Relaxed structures from a DFT study of these cases:
- bis(cyclopentadienyl)cobalt adsorbed on amorphous Si3N4 with 4.3 NH2 and 4.3 NH per nm²
- the reaction N-H* + CoCp2 → N-Co(C5H5)* + CpH (CoCp2 = bis(cyclopentadienyl)cobalt) on amorphous Si3N4 with 4.3 NH2 and 4.3 NH per nm²

They can include metastable forms and reference structures, such as a clean host or a free molecule. Learned potentials proposed many of the starting structures, and made any amorphous part.

A slab (C10CoH38N46Si31, net moment 1 μB), relaxed in r2SCAN+rVV10 with the first 39 atoms held:
126
Lattice="10.7284 0 0 0.5929 10.8538 0 0 0 30" pbc="T T F"
H 2.188 4.547 6
H 5.754 2.33 6.18
H 10.494 4.261 6.169
H 3.997 7.335 6.398
H 6.981 8.052 6.417
H 3.483 2.948 6.589
H 6.258 10.457 6.727
H 5.228 4.859 6.786
Si 1.007 4.577 6.898
H 1.956 8.568 7.009
H 10.335 1.802 7.178
N 3.734 6.919 7.282
Si 5.192 1.868 7.478
N 3.711 2.662 7.536
N 8.811 6.255 7.483
H 2.967 10.382 7.474
N 5.474 0.144 7.553
H 8.732 0.884 7.606
H 11.187 8.916 7.608
N 0.959 6.191 7.706
Si 7.428 7.49 7.714
N 8.138 0.096 7.828
Si 4.791 5.75 7.882
Si 2.231 7.385 7.867
N 10.335 8.554 8.019
N 1.193 3.546 8.275
Si 10.277 6.88 8.401
N 3.258 10.443 8.433
Si 10.619 2.415 8.501
N 6.178 6.616 8.522
Si 6.697 0.455 8.707
N 6.376 2.136 8.839
Si 2.889 3.427 8.774
Si 9.291 9.658 8.783
Si 8.696 4.95 8.914
N 7.897 8.588 8.904
N 9.094 3.269 8.985
N 3.942 4.813 9.137
N 2.371 7.853 9.543
Si 2.264 0.796 9.617
N 0.543 1.138 9.558
Si 3.486 9.261 9.63
Si 7.498 3.028 9.839
N 9.792 5.973 9.783
N 7.277 4.741 9.899
N 3.077 2.263 10.002
N 4.98 8.625 9.996
Si 6.638 8.919 10.039
Si 6.423 6.2 10.217
N 7.105 10.532 10.343
N 9.651 10.529 10.311
Si 3.923 5.088 10.826
N 3.43 10.56 10.81
Si 10.532 0.274 10.899
Si 1.969 7.059 11.101
N 7.023 7.595 11.108
N 5.012 6.278 11.246
N 2.301 5.334 11.291
Si 10.028 5.749 11.438
N 7.792 2.452 11.459
Si 8.434 10.337 11.503
Si 3.653 2.447 11.63
N 4.641 3.784 11.596
Si 4.712 7.94 11.614
N 0.967 9.681 11.606
N 10.507 4.111 11.771
N 0.385 7.046 11.756
N 3.038 7.989 12.134
N 4.742 1.266 12.25
N 10.5 1.363 12.269
Si 9.446 2.764 12.264
Si 4.381 10.701 12.268
Si 1.42 4.237 12.372
Si 10.643 8.572 12.412
N 8.972 8.859 12.351
Si 6.459 1.76 12.542
H 5.144 3.997 12.452
N 8.738 6.04 12.524
Si 7.919 7.522 12.549
N 2.219 2.705 12.591
N 5.258 9.272 12.592
Si 2.148 9.362 12.827
N 7.393 0.377 12.898
H 8.514 5.311 13.19
Si 1.292 1.387 13.27
N 2.948 10.815 13.32
H 5.802 9.125 13.437
H 7.866 10.655 13.719
N 6.222 2.87 13.823
N 9.076 3.233 13.903
N 0.867 8.798 13.869
N 1.244 4.842 13.99
H 0.916 5.799 14.048
N 7.059 7.694 14.038
H 7.005 3.396 14.184
H 9.85 3.763 14.3
H 6.338 7.019 14.27
H 4.403 4.826 14.355
H 8.818 2.478 14.526
H 5.487 2.697 14.491
H 2.039 4.733 14.609
H 3.185 7.189 14.636
H 0.971 8.118 14.608
N 0.967 1.633 14.936
H 7.649 7.816 14.85
C 4.604 5.559 15.121
H 0.252 2.282 15.224
C 3.957 6.799 15.28
H 0.897 0.774 15.464
C 5.556 5.423 16.197
H 6.199 4.571 16.362
C 4.508 7.435 16.447
H 2.176 3.249 16.466
H 0.833 5.569 16.669
H 4.206 8.399 16.828
Co 3.677 5.629 17.006
C 5.555 6.623 16.957
C 2.335 4.024 17.205
C 1.629 5.236 17.316
H 6.154 6.824 17.832
C 3.339 4.012 18.238
H 4.053 3.218 18.403
C 2.207 5.982 18.402
H 1.898 6.967 18.718
C 3.202 5.182 19.026
H 3.814 5.465 19.867
